Relaxed structures from a DFT study of an adlayer of CH3C on Si-terminated Mo5Si3(110)

They can include metastable forms and reference structures, such as a clean host or a free molecule. Learned potentials proposed many of the starting structures, and made any amorphous part.

A slab (C2H3Mo30Si24), relaxed in rev-vdW-DF2 with the first 21 atoms held:
59
Lattice="10.0396 0 0 -0.743 10.012 0 0 0 22.5" pbc="T T F"
Si 9.141 0.834 6
Si 7.344 2.503 6
Si 5.547 4.172 6
Si 3.75 5.84 6
Si 1.953 7.509 6
Si 0.156 9.178 6
Mo 6.842 0.161 7.01
Mo 1.4 1.508 7.01
Mo 3.248 3.498 7.01
Mo 7.846 4.845 7.01
Mo -0.346 6.835 7.01
Mo 4.251 8.183 7.01
Si 4.121 0.834 7.129
Si 0.527 4.172 7.129
Si 6.973 7.509 7.129
Mo 8.93 2.409 8.058
Mo 5.758 2.597 8.058
Mo 5.335 5.746 8.058
Mo 2.164 5.935 8.058
Mo 1.741 9.083 8.058
Mo 8.61 9.272 8.058
Mo 4.997 0.022 9.428
Si 0.775 0.835 9.376
Si 7.458 0.837 9.382
Mo 3.234 1.658 9.431
Mo 1.402 3.359 9.433
Si 3.873 4.171 9.376
Si 7.241 4.167 9.4
Mo -0.363 4.999 9.437
Si 0.286 7.489 9.4
Si 3.622 7.518 9.382
Mo 6.078 8.339 9.422
Mo 7.841 6.702 9.492
Mo 8.932 2.413 10.721
Mo 5.742 2.596 10.718
Mo 5.353 5.769 10.711
Mo 2.159 5.932 10.721
Mo 1.741 9.099 10.718
Mo 8.588 9.252 10.712
Mo 6.831 0.161 11.745
Mo 1.401 1.543 11.732
Mo 3.214 3.494 11.732
Mo 4.25 8.194 11.745
Si 4.116 0.84 11.834
Si 0.502 4.195 11.801
Mo 7.784 4.865 11.853
Mo -0.371 6.896 11.853
Si 6.923 7.555 11.911
Si 9.135 0.829 12.738
Si 5.489 4.163 12.748
Si 3.755 5.847 12.737
Si 0.16 9.236 12.749
Si 7.334 2.498 12.769
Si 1.957 7.519 12.769
C 8.074 6.486 13.14
C 7.865 6.677 14.619
H 6.839 6.406 14.925
H 8.056 7.72 14.928
H 8.562 6.031 15.18

A slab (C2H3Mo30Si24), relaxed in rev-vdW-DF2 with the first 21 atoms held:
59
Lattice="10.0396 0 0 -0.743 10.012 0 0 0 22.5" pbc="T T F"
Si 9.141 0.834 6
Si 7.344 2.503 6
Si 5.547 4.172 6
Si 3.75 5.84 6
Si 1.953 7.509 6
Si 0.156 9.178 6
Mo 6.842 0.161 7.01
Mo 1.4 1.508 7.01
Mo 3.248 3.498 7.01
Mo 7.846 4.845 7.01
Mo -0.346 6.835 7.01
Mo 4.251 8.183 7.01
Si 4.121 0.834 7.129
Si 0.527 4.172 7.129
Si 6.973 7.509 7.129
Mo 8.93 2.409 8.058
Mo 5.758 2.597 8.058
Mo 5.335 5.746 8.058
Mo 2.164 5.935 8.058
Mo 1.741 9.083 8.058
Mo 8.61 9.272 8.058
Mo 5 0.013 9.431
Si 0.773 0.832 9.386
Si 7.487 0.825 9.392
Mo 3.243 1.656 9.411
Mo 1.412 3.356 9.411
Si 3.876 4.175 9.383
Si 7.219 4.162 9.387
Mo -0.357 4.987 9.431
Mo 7.845 6.684 9.431
Si 0.269 7.527 9.392
Si 3.617 7.507 9.387
Mo 6.085 8.318 9.431
Mo 5.739 2.566 10.739
Mo 5.347 5.758 10.746
Mo 2.134 5.913 10.739
Mo 8.943 2.437 10.762
Mo 1.769 9.099 10.762
Mo 8.598 9.259 10.763
Mo 6.762 0.116 11.733
Mo 3.215 3.462 11.732
Mo 7.853 4.858 11.745
Mo -0.385 6.752 11.733
Mo 4.264 8.191 11.745
Si 4.092 0.84 11.84
Mo 1.425 1.535 11.755
Si 0.535 4.143 11.84
Si 6.974 7.51 11.84
Si 9.058 0.805 12.765
Si 7.32 2.483 12.767
Si 5.533 4.161 12.76
Si 3.74 5.825 12.76
Si 1.935 7.484 12.767
Si 0.133 9.093 12.765
C 0.593 0.639 13.727
C 1.047 1.127 15.075
H 2.134 0.995 15.197
H 0.829 2.2 15.199
H 0.546 0.584 15.893

A slab (C2H3Mo30Si24), relaxed in rev-vdW-DF2 with the first 21 atoms held:
59
Lattice="10.0396 0 0 -0.743 10.012 0 0 0 22.5" pbc="T T F"
Si 9.141 0.834 6
Si 7.344 2.503 6
Si 5.547 4.172 6
Si 3.75 5.84 6
Si 1.953 7.509 6
Si 0.156 9.178 6
Mo 6.842 0.161 7.01
Mo 1.4 1.508 7.01
Mo 3.248 3.498 7.01
Mo 7.846 4.845 7.01
Mo -0.346 6.835 7.01
Mo 4.251 8.183 7.01
Si 4.121 0.834 7.129
Si 0.527 4.172 7.129
Si 6.973 7.509 7.129
Mo 8.93 2.409 8.058
Mo 5.758 2.597 8.058
Mo 5.335 5.746 8.058
Mo 2.164 5.935 8.058
Mo 1.741 9.083 8.058
Mo 8.61 9.272 8.058
Mo 5 0.013 9.43
Si 0.774 0.833 9.388
Si 7.487 0.825 9.392
Mo 3.242 1.657 9.412
Mo 1.412 3.356 9.412
Si 3.877 4.176 9.383
Si 7.218 4.163 9.387
Mo -0.357 4.987 9.43
Mo 7.845 6.684 9.431
Si 0.269 7.527 9.392
Si 3.616 7.506 9.387
Mo 6.085 8.318 9.43
Mo 5.739 2.565 10.74
Mo 5.347 5.758 10.747
Mo 2.133 5.913 10.74
Mo 8.943 2.437 10.762
Mo 1.769 9.099 10.762
Mo 8.598 9.26 10.761
Mo 6.762 0.116 11.733
Mo 3.214 3.461 11.729
Mo 7.853 4.858 11.745
Mo -0.386 6.751 11.732
Mo 4.264 8.191 11.744
Si 4.092 0.839 11.839
Mo 1.423 1.532 11.762
Si 0.534 4.142 11.84
Si 6.973 7.511 11.84
Si 9.057 0.802 12.763
Si 7.321 2.483 12.768
Si 5.531 4.161 12.76
Si 3.74 5.825 12.761
Si 1.934 7.484 12.767
Si 0.13 9.091 12.764
C 0.583 0.628 13.736
H 1.78 1.916 15.012
C 1.033 1.111 15.096
H 1.491 0.298 15.681
H 0.187 1.506 15.68

A slab (C2H3Mo30Si24), relaxed in rev-vdW-DF2 with the first 21 atoms held:
59
Lattice="10.0396 0 0 -0.743 10.012 0 0 0 22.5" pbc="T T F"
Si 9.141 0.834 6
Si 7.344 2.503 6
Si 5.547 4.172 6
Si 3.75 5.84 6
Si 1.953 7.509 6
Si 0.156 9.178 6
Mo 6.842 0.161 7.01
Mo 1.4 1.508 7.01
Mo 3.248 3.498 7.01
Mo 7.846 4.845 7.01
Mo -0.346 6.835 7.01
Mo 4.251 8.183 7.01
Si 4.121 0.834 7.129
Si 0.527 4.172 7.129
Si 6.973 7.509 7.129
Mo 8.93 2.409 8.058
Mo 5.758 2.597 8.058
Mo 5.335 5.746 8.058
Mo 2.164 5.935 8.058
Mo 1.741 9.083 8.058
Mo 8.61 9.272 8.058
Mo 5.012 0.007 9.437
Si 0.776 0.835 9.376
Si 7.447 0.839 9.4
Mo 3.246 1.647 9.433
Mo 1.414 3.348 9.431
Si 3.873 4.17 9.376
Si 7.23 4.169 9.382
Mo -0.348 4.984 9.428
Mo 7.867 6.679 9.422
Si 0.283 7.5 9.382
Si 3.62 7.529 9.4
Mo 6.104 8.316 9.492
Mo 8.946 2.409 10.718
Mo 5.756 2.592 10.721
Mo 5.357 5.766 10.712
Mo 2.165 5.919 10.718
Mo 1.747 9.086 10.722
Mo 8.592 9.25 10.712
Mo 1.435 1.512 11.732
Mo 3.247 3.463 11.732
Mo 7.858 4.845 11.745
Mo -0.345 6.824 11.746
Si 4.146 0.812 11.801
Si 0.533 4.166 11.834
Mo 6.904 0.139 11.854
Si 7.022 7.464 11.909
Mo 4.278 8.122 11.854
Si 9.2 0.843 12.749
Si 5.553 4.177 12.738
Si 3.746 5.781 12.749
Si 0.151 9.171 12.738
Si 7.354 2.508 12.769
Si 1.949 7.499 12.769
C 5.871 8.533 13.142
C 6.084 8.334 14.62
H 5.895 7.29 14.925
H 7.109 8.607 14.926
H 5.387 8.976 15.185

A slab (C6H9Mo30Si24), relaxed in rev-vdW-DF2 with the first 21 atoms held:
69
Lattice="10.0396 0 0 -0.743 10.012 0 0 0 22.5" pbc="T T F"
Si 9.141 0.834 6
Si 7.344 2.503 6
Si 5.547 4.172 6
Si 3.75 5.84 6
Si 1.953 7.509 6
Si 0.156 9.178 6
Mo 6.842 0.161 7.01
Mo 1.4 1.508 7.01
Mo 3.248 3.498 7.01
Mo 7.846 4.845 7.01
Mo -0.346 6.835 7.01
Mo 4.251 8.183 7.01
Si 4.121 0.834 7.129
Si 0.527 4.172 7.129
Si 6.973 7.509 7.129
Mo 8.93 2.409 8.058
Mo 5.758 2.597 8.058
Mo 5.335 5.746 8.058
Mo 2.164 5.935 8.058
Mo 1.741 9.083 8.058
Mo 8.61 9.272 8.058
Si 0.79 0.835 9.394
Si 7.468 0.819 9.394
Mo 3.214 1.677 9.431
Si 3.874 4.156 9.395
Si 7.236 4.173 9.394
Mo 9.659 5.014 9.431
Si 0.279 7.493 9.394
Si 3.642 7.51 9.395
Mo 6.065 8.351 9.431
Mo 4.989 0.028 9.482
Mo 1.395 3.365 9.482
Mo 7.841 6.703 9.482
Mo 8.909 2.413 10.708
Mo 5.752 2.617 10.707
Mo 5.316 5.751 10.708
Mo 2.158 5.954 10.707
Mo 1.721 9.088 10.707
Mo 8.603 9.292 10.708
Si 4.036 0.913 11.839
Si 0.442 4.25 11.839
Si 6.888 7.588 11.84
Mo 6.782 0.233 11.851
Mo 1.324 1.563 11.851
Mo 3.188 3.569 11.851
Mo 7.77 4.9 11.851
Mo -0.406 6.907 11.85
Mo 4.176 8.238 11.851
Si 9.083 0.828 12.764
Si 7.346 2.561 12.764
Si 5.489 4.165 12.763
Si 3.752 5.898 12.763
Si 1.895 7.503 12.763
Si 0.158 9.236 12.763
C 1.574 3.199 13.124
C 8.02 6.537 13.124
C 4.425 9.875 13.124
C 4.916 0.095 14.589
C 1.325 3.432 14.59
C 7.771 6.768 14.59
H 5.103 1.145 14.876
H 0.291 3.167 14.877
H 1.507 4.484 14.875
H 6.737 6.506 14.877
H 7.959 7.819 14.877
H 3.139 9.845 14.874
H 2.007 2.804 15.188
H 8.451 6.136 15.186
H 4.851 9.474 15.188

A slab (C6H9Mo30Si24), relaxed in rev-vdW-DF2 with the first 21 atoms held:
69
Lattice="10.0396 0 0 -0.743 10.012 0 0 0 22.5" pbc="T T F"
Si 9.141 0.834 6
Si 7.344 2.503 6
Si 5.547 4.172 6
Si 3.75 5.84 6
Si 1.953 7.509 6
Si 0.156 9.178 6
Mo 6.842 0.161 7.01
Mo 1.4 1.508 7.01
Mo 3.248 3.498 7.01
Mo 7.846 4.845 7.01
Mo -0.346 6.835 7.01
Mo 4.251 8.183 7.01
Si 4.121 0.834 7.129
Si 0.527 4.172 7.129
Si 6.973 7.509 7.129
Mo 8.93 2.409 8.058
Mo 5.758 2.597 8.058
Mo 5.335 5.746 8.058
Mo 2.164 5.935 8.058
Mo 1.741 9.083 8.058
Mo 8.61 9.272 8.058
Mo 5.01 0.009 9.393
Si 0.764 0.829 9.397
Si 7.472 0.835 9.386
Mo 3.244 1.649 9.43
Mo 1.418 3.344 9.428
Si 3.879 4.183 9.397
Si 7.21 4.17 9.407
Mo 7.865 6.68 9.441
Si 0.28 7.52 9.407
Si 3.625 7.504 9.386
Mo 6.094 8.325 9.403
Mo -0.345 4.981 9.493
Mo 8.938 2.412 10.766
Mo 5.74 2.574 10.772
Mo 5.367 5.75 10.764
Mo 2.161 5.926 10.766
Mo 1.763 9.103 10.772
Mo 8.608 9.24 10.764
Mo 1.471 1.544 11.743
Mo 3.217 3.425 11.743
Mo 6.813 0.106 11.76
Si 4.162 0.797 11.827
Mo 7.886 4.825 11.844
Mo -0.322 6.797 11.844
Si 6.947 7.533 11.787
Mo 4.304 8.217 11.759
Si 0.56 4.141 11.889
Si 9.222 0.847 12.773
Si 7.353 2.533 12.791
Si 5.54 4.158 12.799
Si 3.744 5.759 12.773
Si 1.924 7.498 12.791
Si 0.169 9.185 12.799
C 9.4 5.255 13.182
C 7.65 0.975 13.744
C 3.501 7.317 13.743
C -0.358 4.995 14.637
H 9.498 3.944 14.92
H 0.678 5.255 14.918
C 7.245 0.515 15.116
C 3.933 7.754 15.115
H 9.008 5.624 15.246
H 6.162 0.644 15.273
H 5.016 7.603 15.255
H 3.725 8.824 15.273
H 6.732 9.459 15.259
H 7.769 1.08 15.906
H 3.411 7.189 15.906

A slab (C6H9Mo30Si24), relaxed in rev-vdW-DF2 with the first 21 atoms held:
69
Lattice="10.0396 0 0 -0.743 10.012 0 0 0 22.5" pbc="T T F"
Si 9.141 0.834 6
Si 7.344 2.503 6
Si 5.547 4.172 6
Si 3.75 5.84 6
Si 1.953 7.509 6
Si 0.156 9.178 6
Mo 6.842 0.161 7.01
Mo 1.4 1.508 7.01
Mo 3.248 3.498 7.01
Mo 7.846 4.845 7.01
Mo -0.346 6.835 7.01
Mo 4.251 8.183 7.01
Si 4.121 0.834 7.129
Si 0.527 4.172 7.129
Si 6.973 7.509 7.129
Mo 8.93 2.409 8.058
Mo 5.758 2.597 8.058
Mo 5.335 5.746 8.058
Mo 2.164 5.935 8.058
Mo 1.741 9.083 8.058
Mo 8.61 9.272 8.058
Mo 5.002 0.017 9.396
Si 0.755 0.833 9.399
Si 7.47 0.842 9.393
Mo 3.235 1.657 9.426
Mo 1.408 3.354 9.412
Si 3.873 4.191 9.399
Si 7.227 4.156 9.408
Mo -0.361 4.997 9.442
Si 0.296 7.503 9.408
Si 3.619 7.506 9.393
Mo 6.086 8.332 9.383
Mo 7.861 6.684 9.475
Mo 8.926 2.412 10.798
Mo 5.735 2.592 10.773
Mo 5.369 5.753 10.778
Mo 2.161 5.938 10.798
Mo 1.745 9.107 10.773
Mo 8.605 9.239 10.778
Mo 1.474 1.539 11.739
Mo 3.223 3.422 11.739
Mo 6.8 0.13 11.765
Si 4.157 0.801 11.827
Si 0.587 4.116 11.758
Si 6.869 7.605 11.787
Mo 4.279 8.227 11.765
Mo 7.853 4.894 11.878
Mo -0.394 6.824 11.878
Si 9.204 0.846 12.786
Si 7.358 2.568 12.811
Si 5.514 4.157 12.806
Si 3.743 5.777 12.786
Si 1.889 7.491 12.811
Si 0.168 9.211 12.806
C 8.606 5.992 13.386
C 7.632 1.003 13.755
C 3.47 7.333 13.755
C 8.458 6.13 14.858
C 7.214 0.529 15.119
C 3.912 7.785 15.119
H 7.46 5.821 15.213
H 8.675 7.153 15.21
H 6.132 0.666 15.271
H 9.194 5.459 15.339
H 4.998 7.646 15.251
H 3.696 8.855 15.27
H 6.689 9.469 15.251
H 7.738 1.08 15.919
H 3.401 7.223 15.919

A slab (C6H9Mo30Si24), relaxed in rev-vdW-DF2 with the first 21 atoms held:
69
Lattice="10.0396 0 0 -0.743 10.012 0 0 0 22.5" pbc="T T F"
Si 9.141 0.834 6
Si 7.344 2.503 6
Si 5.547 4.172 6
Si 3.75 5.84 6
Si 1.953 7.509 6
Si 0.156 9.178 6
Mo 6.842 0.161 7.01
Mo 1.4 1.508 7.01
Mo 3.248 3.498 7.01
Mo 7.846 4.845 7.01
Mo -0.346 6.835 7.01
Mo 4.251 8.183 7.01
Si 4.121 0.834 7.129
Si 0.527 4.172 7.129
Si 6.973 7.509 7.129
Mo 8.93 2.409 8.058
Mo 5.758 2.597 8.058
Mo 5.335 5.746 8.058
Mo 2.164 5.935 8.058
Mo 1.741 9.083 8.058
Mo 8.61 9.272 8.058
Mo 4.996 0.028 9.413
Si 0.795 0.822 9.4
Si 7.462 0.838 9.379
Mo 3.222 1.666 9.435
Si 3.869 4.175 9.401
Si 7.222 4.168 9.405
Mo 9.659 5.001 9.428
Si 0.3 7.489 9.401
Si 3.623 7.514 9.384
Mo 6.079 8.348 9.411
Mo 1.39 3.358 9.488
Mo 7.839 6.699 9.495
Mo 8.921 2.403 10.725
Mo 5.734 2.6 10.74
Mo 5.344 5.762 10.745
Mo 8.595 9.265 10.719
Mo 2.155 5.955 10.755
Mo 1.726 9.104 10.752
Mo 6.786 0.135 11.735
Si 4.103 0.831 11.784
Mo 3.189 3.52 11.832
Si 0.47 4.237 11.842
Mo -0.434 6.867 11.832
Mo 4.264 8.234 11.754
Mo 1.319 1.561 11.86
Mo 7.788 4.848 11.858
Si 6.905 7.541 11.901
Si 9.066 0.801 12.757
Si 7.33 2.487 12.771
Si 5.491 4.152 12.793
Si 3.739 5.823 12.779
Si 1.866 7.506 12.78
Si 0.133 9.212 12.783
C 1.618 3.143 13.15
C 8.06 6.468 13.154
C 3.431 7.371 13.747
C 1.352 3.418 14.606
C 7.856 6.653 14.633
H 0.325 3.138 14.899
H 1.513 4.48 14.866
H 8 7.704 14.94
H 6.852 6.324 14.956
C 3.869 7.88 15.092
H 2.047 2.819 15.22
H 8.591 6.043 15.186
H 4.959 7.79 15.218
H 3.615 8.946 15.21
H 3.386 7.325 15.915

A slab (C8H12Mo30Si24), relaxed in rev-vdW-DF2 with the first 21 atoms held:
74
Lattice="10.0396 0 0 -0.743 10.012 0 0 0 22.5" pbc="T T F"
Si 9.141 0.834 6
Si 7.344 2.503 6
Si 5.547 4.172 6
Si 3.75 5.84 6
Si 1.953 7.509 6
Si 0.156 9.178 6
Mo 6.842 0.161 7.01
Mo 1.4 1.508 7.01
Mo 3.248 3.498 7.01
Mo 7.846 4.845 7.01
Mo -0.346 6.835 7.01
Mo 4.251 8.183 7.01
Si 4.121 0.834 7.129
Si 0.527 4.172 7.129
Si 6.973 7.509 7.129
Mo 8.93 2.409 8.058
Mo 5.758 2.597 8.058
Mo 5.335 5.746 8.058
Mo 2.164 5.935 8.058
Mo 1.741 9.083 8.058
Mo 8.61 9.272 8.058
Mo 4.994 0.024 9.405
Si 0.77 0.83 9.403
Si 7.463 0.84 9.387
Mo 3.221 1.671 9.437
Si 3.877 4.176 9.403
Si 7.228 4.153 9.403
Mo 9.667 5.008 9.424
Si 0.299 7.502 9.403
Si 3.62 7.513 9.387
Mo 6.075 8.342 9.401
Mo 1.398 3.363 9.491
Mo 7.842 6.702 9.505
Mo 8.907 2.412 10.768
Mo 5.723 2.606 10.766
Mo 5.352 5.766 10.755
Mo 2.16 5.957 10.768
Mo 1.73 9.118 10.766
Mo 8.591 9.254 10.755
Mo 6.786 0.124 11.763
Si 4.144 0.813 11.778
Mo 1.368 1.563 11.838
Mo 3.191 3.525 11.839
Si 0.475 4.221 11.834
Mo 7.809 4.91 11.836
Mo -0.413 6.867 11.836
Mo 4.284 8.241 11.762
Si 6.922 7.557 11.912
Si 9.154 0.842 12.789
Si 7.336 2.576 12.789
Si 5.505 4.171 12.805
Si 3.744 5.827 12.789
Si 1.879 7.512 12.789
Si 0.154 9.219 12.805
C 1.659 3.121 13.166
C 8.107 6.455 13.18
C 7.59 1.028 13.759
C 3.443 7.373 13.759
C 1.35 3.407 14.611
C 7.91 6.638 14.658
H 0.307 3.155 14.875
H 1.531 4.463 14.878
H 6.891 6.359 14.98
H 8.112 7.676 14.98
C 7.157 0.59 15.129
C 3.849 7.838 15.128
H 2.009 2.789 15.245
H 8.615 5.985 15.202
H 6.077 0.754 15.274
H 4.935 7.728 15.283
H 3.605 8.903 15.272
H 6.606 9.528 15.285
H 7.69 1.144 15.921
H 3.338 7.266 15.921

A slab (C8H12Mo30Si24), relaxed in rev-vdW-DF2 with the first 21 atoms held:
74
Lattice="10.0396 0 0 -0.743 10.012 0 0 0 22.5" pbc="T T F"
Si 9.141 0.834 6
Si 7.344 2.503 6
Si 5.547 4.172 6
Si 3.75 5.84 6
Si 1.953 7.509 6
Si 0.156 9.178 6
Mo 6.842 0.161 7.01
Mo 1.4 1.508 7.01
Mo 3.248 3.498 7.01
Mo 7.846 4.845 7.01
Mo -0.346 6.835 7.01
Mo 4.251 8.183 7.01
Si 4.121 0.834 7.129
Si 0.527 4.172 7.129
Si 6.973 7.509 7.129
Mo 8.93 2.409 8.058
Mo 5.758 2.597 8.058
Mo 5.335 5.746 8.058
Mo 2.164 5.935 8.058
Mo 1.741 9.083 8.058
Mo 8.61 9.272 8.058
Mo 5 0.013 9.399
Si 0.76 0.821 9.415
Si 7.481 0.841 9.414
Mo 3.238 1.66 9.412
Mo 1.402 3.345 9.399
Si 7.233 4.146 9.405
Si 3.862 4.199 9.393
Mo -0.365 4.992 9.436
Si 0.288 7.514 9.409
Si 3.624 7.5 9.396
Mo 6.09 8.335 9.386
Mo 7.856 6.683 9.478
Mo 5.718 2.591 10.756
Mo 5.36 5.755 10.775
Mo 2.156 5.929 10.8
Mo 1.768 9.1 10.78
Mo 8.606 9.271 10.84
Mo 8.909 2.402 10.851
Mo 3.196 3.394 11.721
Mo 6.763 0.105 11.791
Si 4.13 0.801 11.82
Mo 1.448 1.547 11.789
Si 0.577 4.102 11.753
Si 6.882 7.599 11.794
Mo 4.284 8.219 11.777
Mo 7.829 4.9 11.86
Mo -0.401 6.796 11.854
Si 7.302 2.578 12.809
Si 5.492 4.152 12.795
Si 3.741 5.755 12.788
Si 1.895 7.47 12.807
Si 0.168 9.114 12.805
Si 9.117 0.84 12.916
C 8.513 6.049 13.356
C 0.721 0.648 13.766
C 7.465 1.028 13.769
C 3.477 7.31 13.756
C 8.301 6.259 14.813
C 1.186 1.121 15.119
H 8.415 7.318 15.106
C 3.907 7.752 15.127
C 7.051 0.606 15.152
H 2.274 0.981 15.234
H 7.322 5.889 15.162
H 5.967 0.745 15.301
H 0.982 2.196 15.256
H 4.992 7.619 15.266
H 3.685 8.819 15.288
H 6.528 9.552 15.328
H 9.082 5.694 15.356
H 0.686 0.577 15.939
H 7.572 1.189 15.931
H 3.394 7.178 15.919

A slab (C8H12Mo30Si24), relaxed in rev-vdW-DF2 with the first 21 atoms held:
74
Lattice="10.0396 0 0 -0.743 10.012 0 0 0 22.5" pbc="T T F"
Si 9.141 0.834 6
Si 7.344 2.503 6
Si 5.547 4.172 6
Si 3.75 5.84 6
Si 1.953 7.509 6
Si 0.156 9.178 6
Mo 6.842 0.161 7.01
Mo 1.4 1.508 7.01
Mo 3.248 3.498 7.01
Mo 7.846 4.845 7.01
Mo -0.346 6.835 7.01
Mo 4.251 8.183 7.01
Si 4.121 0.834 7.129
Si 0.527 4.172 7.129
Si 6.973 7.509 7.129
Mo 8.93 2.409 8.058
Mo 5.758 2.597 8.058
Mo 5.335 5.746 8.058
Mo 2.164 5.935 8.058
Mo 1.741 9.083 8.058
Mo 8.61 9.272 8.058
Si 0.774 0.828 9.392
Si 7.481 0.83 9.404
Mo 3.242 1.651 9.386
Mo 1.417 3.345 9.403
Si 3.88 4.173 9.392
Si 7.197 4.181 9.404
Mo 7.866 6.679 9.404
Si 0.269 7.531 9.404
Si 3.631 7.496 9.404
Mo -0.347 4.983 9.502
Mo 6.089 8.329 9.462
Mo 4.278 10.011 9.452
Mo 8.937 2.424 10.758
Mo 5.769 2.568 10.778
Mo 5.334 5.732 10.796
Mo 2.15 5.927 10.758
Mo 1.771 9.075 10.778
Mo 8.623 9.274 10.796
Si 7.071 7.417 11.727
Si 4.03 0.919 11.757
Mo 1.436 1.551 11.767
Mo 3.208 3.459 11.767
Mo 7.917 4.807 11.839
Mo -0.302 6.768 11.839
Mo 6.818 0.123 11.878
Si 0.578 4.125 11.908
Mo 4.287 8.21 11.878
Si 9.101 0.817 12.808
Si 7.342 2.474 12.811
Si 5.609 4.165 12.799
Si 3.764 5.881 12.808
Si 1.981 7.513 12.811
Si 0.167 9.117 12.799
C 9.427 5.23 13.182
C 5.248 9.111 13.395
C 0.632 0.65 13.77
C 4.047 4.327 13.769
C 9.64 5.032 14.655
C 5.339 9.026 14.876
H 9.439 3.993 14.97
H 0.623 5.309 14.97
C 1.079 1.097 15.133
C 3.634 3.848 15.132
H 6.116 8.281 15.133
H 8.941 5.682 15.212
H 2.162 0.939 15.266
H 0.884 2.17 15.287
H 3.871 2.78 15.265
H 2.55 3.964 15.286
H 4.397 8.68 15.334
H 5.642 9.983 15.334
H 0.558 0.542 15.932
H 4.149 4.408 15.932

A slab (C8H12Mo30Si24), relaxed in rev-vdW-DF2 with the first 21 atoms held:
74
Lattice="10.0396 0 0 -0.743 10.012 0 0 0 22.5" pbc="T T F"
Si 9.141 0.834 6
Si 7.344 2.503 6
Si 5.547 4.172 6
Si 3.75 5.84 6
Si 1.953 7.509 6
Si 0.156 9.178 6
Mo 6.842 0.161 7.01
Mo 1.4 1.508 7.01
Mo 3.248 3.498 7.01
Mo 7.846 4.845 7.01
Mo -0.346 6.835 7.01
Mo 4.251 8.183 7.01
Si 4.121 0.834 7.129
Si 0.527 4.172 7.129
Si 6.973 7.509 7.129
Mo 8.93 2.409 8.058
Mo 5.758 2.597 8.058
Mo 5.335 5.746 8.058
Mo 2.164 5.935 8.058
Mo 1.741 9.083 8.058
Mo 8.61 9.272 8.058
Si 0.772 0.831 9.394
Si 7.488 0.824 9.406
Mo 3.238 1.654 9.387
Mo 1.41 3.351 9.387
Si 3.877 4.175 9.395
Si 7.2 4.182 9.406
Mo 7.862 6.683 9.419
Si 0.269 7.529 9.407
Si 3.637 7.489 9.407
Mo 6.083 8.335 9.419
Mo 5.013 0.006 9.482
Mo -0.365 5 9.482
Mo 8.925 2.429 10.773
Mo 5.764 2.577 10.774
Mo 5.327 5.737 10.81
Mo 2.144 5.937 10.775
Mo 1.762 9.08 10.774
Mo 8.618 9.281 10.81
Si 6.972 7.509 11.691
Si 4.027 0.922 11.794
Mo 1.432 1.542 11.772
Mo 3.217 3.464 11.773
Si 0.622 4.084 11.794
Mo 6.786 0.16 11.88
Mo 7.903 4.847 11.88
Mo -0.343 6.78 11.88
Mo 4.249 8.239 11.88
Si 9.086 0.827 12.813
Si 7.345 2.503 12.815
Si 5.602 4.18 12.813
Si 3.754 5.895 12.815
Si 1.953 7.509 12.815
Si 0.153 9.123 12.815
C 9.08 5.554 13.355
C 4.864 9.467 13.354
C 0.62 0.669 13.772
C 4.029 4.338 13.772
C 9.347 5.308 14.798
C 4.597 9.717 14.797
H 5.543 0.75 15.091
C 1.052 1.141 15.132
C 3.6 3.866 15.133
H 9.127 4.268 15.099
H 0.341 5.566 15.087
H 3.569 9.443 15.091
H 2.136 1.002 15.276
H 0.843 2.216 15.265
H 3.813 2.792 15.267
H 2.516 4.001 15.278
H 8.676 5.964 15.383
H 5.283 9.076 15.382
H 0.532 0.594 15.936
H 4.12 4.415 15.937

A slab (C12H18Mo30Si24), relaxed in rev-vdW-DF2 with the first 21 atoms held:
84
Lattice="10.0396 0 0 -0.743 10.012 0 0 0 22.5" pbc="T T F"
Si 9.141 0.834 6
Si 7.344 2.503 6
Si 5.547 4.172 6
Si 3.75 5.84 6
Si 1.953 7.509 6
Si 0.156 9.178 6
Mo 6.842 0.161 7.01
Mo 1.4 1.508 7.01
Mo 3.248 3.498 7.01
Mo 7.846 4.845 7.01
Mo -0.346 6.835 7.01
Mo 4.251 8.183 7.01
Si 4.121 0.834 7.129
Si 0.527 4.172 7.129
Si 6.973 7.509 7.129
Mo 8.93 2.409 8.058
Mo 5.758 2.597 8.058
Mo 5.335 5.746 8.058
Mo 2.164 5.935 8.058
Mo 1.741 9.083 8.058
Mo 8.61 9.272 8.058
Si 0.788 0.814 9.424
Si 7.478 0.837 9.39
Mo 3.202 1.666 9.412
Si 3.884 4.174 9.39
Si 7.234 4.152 9.424
Mo 9.647 5.004 9.412
Si 0.29 7.512 9.39
Si 3.639 7.489 9.425
Mo 6.053 8.341 9.412
Mo 4.981 0.015 9.474
Mo 1.388 3.353 9.474
Mo 7.833 6.69 9.474
Mo 5.726 2.61 10.75
Mo 2.132 5.947 10.75
Mo 8.578 9.285 10.75
Mo 8.931 2.397 10.805
Mo 5.337 5.734 10.805
Mo 1.743 9.072 10.805
Mo 6.723 0.121 11.782
Si 4.021 0.869 11.828
Mo 3.129 3.459 11.782
Si 0.426 4.207 11.827
Mo -0.466 6.796 11.782
Si 6.871 7.544 11.826
Mo 1.305 1.549 11.93
Mo 7.75 4.886 11.93
Mo 4.156 8.223 11.93
Si 8.968 0.719 12.836
Si 7.283 2.41 12.758
Si 5.373 4.056 12.837
Si 3.689 5.747 12.758
Si 1.779 7.393 12.836
Si 0.094 9.084 12.758
C 1.598 3.211 13.156
C 8.043 6.548 13.156
C 4.45 9.885 13.157
C 0.441 0.484 13.862
C 6.886 3.821 13.862
C 3.29 7.158 13.863
C 4.997 0.338 14.573
C 1.4 3.677 14.572
C 7.842 7.017 14.571
H 5.17 1.426 14.666
H 1.571 4.765 14.664
H 8.013 8.105 14.661
H 6.826 6.808 14.948
H 3.982 0.129 14.953
H 0.385 3.467 14.951
H 2.121 3.176 15.241
H 8.562 6.517 15.242
H 4.975 9.848 15.241
C 0.759 0.655 15.324
C 7.206 3.993 15.323
C 3.604 7.329 15.326
H 1.841 0.789 15.491
H 8.288 4.124 15.489
H 4.685 7.465 15.496
H 0.245 1.516 15.774
H 6.695 4.856 15.774
H 3.087 8.189 15.775
H 6.895 3.1 15.893
H 3.295 6.434 15.893
H -0.293 9.773 15.893
